Relaxed structures from a DFT study of the aqueous half-reaction [SnCl(OH)4(H2O)]⁻ + 2 H⁺ + 2 e⁻ ⇌ [SnCl(OH)2]⁻ + 3 H2O

They can include metastable forms and fragments. Learned potentials proposed many of the starting structures.

A dissolved species (1 Cl, 2 H, 2 O and 1 Sn atoms, charge -1, singlet), relaxed in B3LYP-D4 in a continuum of water:
6
pbc="F F F"
Sn -0.685 -0.677 0.154
Cl -0.618 0.008 -2.391
O -0.494 1.305 0.836
O 1.412 -0.735 0.34
H -1.365 1.719 0.937
H 1.75 -1.618 0.125

A dissolved species (1 Cl, 2 H, 2 O and 1 Sn atoms, charge -1, singlet), relaxed in B3LYP-D4 in a continuum of water:
6
pbc="F F F"
Sn 0.582 0.629 -0.799
Cl -1.969 0.472 -1.425
O 0.834 -1.455 -0.688
O 0.188 0.646 1.275
H 0.329 -1.842 0.046
H 0.036 1.55 1.592

A dissolved species with 12 outer waters (1 Cl, 26 H, 14 O and 1 Sn atoms, charge -1, singlet), relaxed in B3LYP-D4 in a continuum of water:
42
pbc="F F F"
Sn 2.001 1.982 -1.766
Cl 0.163 3.352 -2.979
O 1.355 0.138 -2.624
O 0.721 1.488 -0.153
H 0.458 -0.079 -2.316
H 0.719 2.147 0.576
O 0.087 -3.28 -3.171
H 0.6 -2.679 -3.766
H 0.696 -4.005 -2.964
O -0.647 1.192 3.472
H -1.389 0.913 2.878
H -0.004 0.44 3.469
O -1.504 1.774 6.016
H -1.917 0.969 6.361
H -1.211 1.532 5.103
O 1.181 -1.018 0.704
H 1.898 -1.337 0.112
H 1.026 -0.073 0.418
O 2.876 -1.741 -1.397
H 2.581 -2.607 -1.719
H 2.326 -1.083 -1.904
O 1.168 -0.885 3.399
H 1.275 -0.979 2.416
H 2.035 -0.597 3.722
O -3.289 1.537 -2.711
H -4.174 1.228 -2.468
H -2.699 1.181 -2.002
O 0.537 3.223 2.072
H 1.39 3.416 2.487
H 0.131 2.517 2.637
O -0.894 -2.108 -0.834
H -0.133 -1.835 -0.272
H -0.501 -2.486 -1.654
O 1.437 -1.459 -4.746
H 1.476 -0.787 -4.008
H 2.357 -1.722 -4.898
O -2.722 0.533 1.805
H -2.381 0.513 0.872
H -3.048 -0.364 1.971
O -1.694 0.527 -0.723
H -1.483 -0.426 -0.873
H -0.804 0.948 -0.54

A dissolved species with 12 outer waters (1 Cl, 28 H, 15 O and 1 Sn atoms, charge -1, singlet), relaxed in B3LYP-D4 in a continuum of water:
45
pbc="F F F"
Sn 1.764 -0.712 -1.561
Cl 3.784 -1.087 0.01
O 0.356 -0.572 0.035
O 2.045 1.39 -1.35
O -1.971 -1.829 -2.658
H -0.146 -1.39 0.202
H 1.248 1.844 -1.707
H -1.397 -2.513 -2.246
H -2.492 -1.467 -1.907
O -1.645 -2.608 0.989
H -1.389 -2.197 1.846
H -2.305 -1.998 0.59
O 2.619 -1.141 3.846
H 2.044 -0.551 3.303
H 2.072 -1.377 4.61
O -3.26 -0.808 -0.402
H -2.775 0.046 -0.246
H -4.204 -0.612 -0.309
O 1.026 0.539 2.322
H 0.795 0.074 1.46
H 1.638 1.255 2.019
O -0.435 2.407 -2.335
H -0.902 2.126 -1.515
H -0.597 1.664 -2.964
O -0.529 -3.791 -1.242
H -0.818 -3.437 -0.369
H 0.431 -3.657 -1.261
O -1.189 2.178 2.542
H -1.82 1.794 3.17
H -0.401 1.581 2.574
O -1.571 1.261 -0.072
H -0.823 0.595 -0.043
H -1.555 1.674 0.821
O 2.601 2.387 1.058
H 2.222 3.278 1.079
H 2.387 2.034 0.142
O -0.918 -1.379 3.403
H -1.691 -0.929 3.776
H -0.287 -0.661 3.208
O 4.229 2.178 -2.699
H 3.938 2.406 -3.593
H 3.397 1.896 -2.225
O -0.818 0.231 -4.027
H -1.439 0.403 -4.75
H -1.216 -0.526 -3.523
